Relaxed crystal structures

CdZn7Se8 (F-43m), relaxed in r2SCAN+rVV10:
{"group": "F-43m", "cell": {"a": 11.399}, "sites": [["Cd", "4a", 0, 0, 0], ["Zn", "4b", 0.5, 0.5, 0.5], ["Zn", "24g", 0.0008, 0.25, 0.25], ["Se", "16e", 0.375, 0.375, 0.375], ["Se", "16e", 0.8691, 0.8691, 0.8691]]}

ZnSe2 (Pa-3), relaxed in r2SCAN+rVV10:
{"group": "Pa-3", "cell": {"a": 6.273}, "sites": [["Zn", "4a", 0, 0, 0], ["Se", "8c", 0.3912, 0.3912, 0.3912]]}

CdSe (F-43m), relaxed in PBEsol:
{"group": "F-43m", "cell": {"a": 6.082}, "sites": [["Cd", "4a", 0, 0, 0], ["Se", "4c", 0.25, 0.25, 0.25]]}

ZnSe2 (Pa-3), relaxed in PBEsol:
{"group": "Pa-3", "cell": {"a": 6.238}, "sites": [["Zn", "4a", 0, 0, 0], ["Se", "8c", 0.39, 0.39, 0.39]]}

Cd2ZnSe3 (Imm2), relaxed in r2SCAN+rVV10:
{"group": "Imm2", "cell": {"a": 4.179, "b": 12.61, "c": 5.976}, "sites": [["Cd", "4d", 0, 0.3367, 0], ["Zn", "2a", 0, 0, 0.0014], ["Se", "2b", 0, 0.5, 0.7237], ["Se", "4d", 0, 0.1586, 0.7676]]}

CdZnSe2 (P-4m2), relaxed in r2SCAN+rVV10:
{"group": "P-4m2", "cell": {"a": 4.125, "c": 5.939}, "sites": [["Cd", "1a", 0, 0, 0], ["Zn", "1c", 0.5, 0.5, 0.5], ["Se", "2g", 0, 0.5, 0.2739]]}

CdZn2Se3 (Cc), relaxed in r2SCAN+rVV10:
{"group": "Cc", "cell": {"a": 7.084, "b": 12.316, "c": 7.061, "beta": 109.12}, "sites": [["Cd", "4a", 0, 0.0866, 0], ["Zn", "4a", 0.0004, 0.4169, 0.0027], ["Zn", "4a", 0.0014, 0.2546, 0.5036], ["Se", "4a", 0.1069, 0.4185, 0.37], ["Se", "4a", 0.1348, 0.2615, 0.8719], ["Se", "4a", 0.1373, 0.0938, 0.3931]]}

CdZn4Se5 (I-4m2), relaxed in r2SCAN+rVV10:
{"group": "I-4m2", "cell": {"a": 4.038, "c": 28.854}, "sites": [["Cd", "2a", 0, 0, 0], ["Zn", "4e", 0, 0, 0.2019], ["Zn", "4e", 0, 0, 0.3944], ["Se", "2c", 0, 0.5, 0.25], ["Se", "4f", 0, 0.5, 0.0578], ["Se", "4f", 0, 0.5, 0.6538]]}

ZnSe (P63mc), relaxed in r2SCAN+rVV10:
{"group": "P6_3mc", "cell": {"a": 3.981, "c": 6.543}, "sites": [["Zn", "2b", "1/3", "2/3", 0], ["Se", "2b", "1/3", "2/3", 0.3738]]}
